Relaxed surfaces of CaPt3As (P4/nmm)

Miller indices refer to the conventional cell with roughly a = 5.7 Å, c = 5.7 Å. A slab's termination, or an adsorbate's site, needn't be the most stable one. Unless it was free, the lattice is the bulk crystal's, which may come from another functional.

A (001) slab (4 As, 4 Ca and 12 Pt atoms), relaxed in r2SCAN with the first 13 atoms held:
20
Lattice="5.7117 0 0 0 5.7117 0 0 0 25.8495" pbc="T T F"
Pt 4.284 4.284 6.307
Ca 4.284 1.428 7.369
Ca 1.428 4.284 7.369
Pt 1.428 1.428 8.019
As 4.284 4.284 8.62
Pt 0 0 9.999
Pt 2.856 0 9.999
Pt 0 2.856 9.999
Pt 2.856 2.856 9.999
As 1.428 1.428 11.418
Pt 4.284 4.284 11.931
Ca 4.284 1.428 12.835
Ca 1.428 4.284 12.835
Pt 1.428 1.428 13.683
As 4.284 4.284 14.259
Pt 0.009 0.009 15.604
Pt 2.846 0.009 15.604
Pt 0.009 2.846 15.604
Pt 2.846 2.846 15.604
As 1.428 1.428 17.05

A (001) slab with S added as an adsorbate (4 As, 4 Ca, 12 Pt and 1 S atoms), relaxed in r2SCAN with the first 15 atoms held:
21
Lattice="5.7117 0 0 0 5.7117 0 0 0 25.8495" pbc="T T F"
As 1.428 1.428 6.287
Pt 0.002 0.002 7.717
Pt 2.854 0.002 7.717
Pt 0.002 2.854 7.717
Pt 2.854 2.854 7.717
As 4.284 4.284 9.086
Pt 1.428 1.428 9.61
Ca 4.284 1.428 10.514
Ca 1.428 4.284 10.514
Pt 4.284 4.284 11.418
As 1.428 1.428 11.931
Pt 0 0 13.35
Pt 2.856 0 13.35
Pt 0 2.856 13.35
Pt 2.856 2.856 13.35
As 4.259 4.259 14.758
Pt 1.401 1.401 15.396
Ca 4.293 1.216 15.928
Ca 1.216 4.293 15.928
Pt 3.733 3.733 16.948
S 2.084 2.084 17.527

A (001) slab with S added as an adsorbate (4 As, 4 Ca, 12 Pt and 1 S atoms), relaxed in r2SCAN with the first 15 atoms held:
21
Lattice="5.7117 0 0 0 5.7117 0 0 0 25.8495" pbc="T T F"
As 1.428 1.428 6.287
Pt 0.002 0.002 7.717
Pt 2.854 0.002 7.717
Pt 0.002 2.854 7.717
Pt 2.854 2.854 7.717
As 4.284 4.284 9.086
Pt 1.428 1.428 9.61
Ca 4.284 1.428 10.514
Ca 1.428 4.284 10.514
Pt 4.284 4.284 11.418
As 1.428 1.428 11.931
Pt 0 0 13.35
Pt 2.856 0 13.35
Pt 0 2.856 13.35
Pt 2.856 2.856 13.35
As 4.284 4.284 14.747
Pt 1.428 1.428 15.26
Ca 4.284 1.428 16.284
Ca 1.428 4.284 16.284
Pt 4.284 4.284 17.08
S 1.428 1.428 17.51

A (001) slab (4 As, 4 Ca and 12 Pt atoms), relaxed in r2SCAN with the first 15 atoms held:
20
Lattice="5.7117 0 0 0 5.7117 0 0 0 25.8495" pbc="T T F"
As 1.428 1.428 6.287
Pt 0.002 0.002 7.717
Pt 2.854 0.002 7.717
Pt 0.002 2.854 7.717
Pt 2.854 2.854 7.717
As 4.284 4.284 9.086
Pt 1.428 1.428 9.61
Ca 4.284 1.428 10.514
Ca 1.428 4.284 10.514
Pt 4.284 4.284 11.418
As 1.428 1.428 11.931
Pt 0 0 13.35
Pt 2.856 0 13.35
Pt 0 2.856 13.35
Pt 2.856 2.856 13.35
As 4.284 4.284 14.73
Pt 1.428 1.428 15.327
Ca 4.285 1.432 15.981
Ca 1.432 4.285 15.981
Pt 4.284 4.284 17.041
